Relaxed crystal structures

La2GaGe2 (Immm), relaxed in r2SCAN+rVV10:
{"group": "Immm", "cell": {"a": 9.255, "b": 6.077, "c": 4.333}, "sites": [["La", "4f", 0.2118, 0.5, 0], ["Ga", "2a", 0, 0, 0], ["Ge", "4h", 0, 0.2848, 0.5]]}

La2InSi2 (P4/mbm), relaxed in r2SCAN+rVV10:
{"group": "P4/mbm", "cell": {"a": 7.504, "c": 4.474}, "sites": [["La", "4h", 0.181, 0.681, 0.5], ["In", "2a", 0, 0, 0], ["Si", "4g", 0.3888, 0.8888, 0]]}

La3SnSi (I4/mcm), relaxed in r2SCAN+rVV10:
{"group": "I4/mcm", "cell": {"a": 12.246, "c": 16.072}, "sites": [["La", "32m", 0.0652, 0.1915, 0.1311], ["La", "8h", 0.156, 0.656, 0], ["La", "8g", 0, 0.5, 0.1433], ["Sn", "16l", 0.1755, 0.6755, 0.2024], ["Si", "8h", 0.6192, 0.1192, 0], ["Si", "4c", 0, 0, 0], ["Si", "4a", 0, 0, 0.25]]}

La2PbHO (P4/nmm), relaxed in r2SCAN+rVV10:
{"group": "P4/nmm", "origin": 2, "cell": {"a": 4.105, "c": 13.277}, "sites": [["La", "2c", 0.25, 0.25, 0.0898], ["La", "2c", 0.25, 0.25, 0.4024], ["Pb", "2c", 0.25, 0.25, 0.736], ["O", "2a", 0.75, 0.25, 0], ["H", "2b", 0.75, 0.25, 0.5]]}
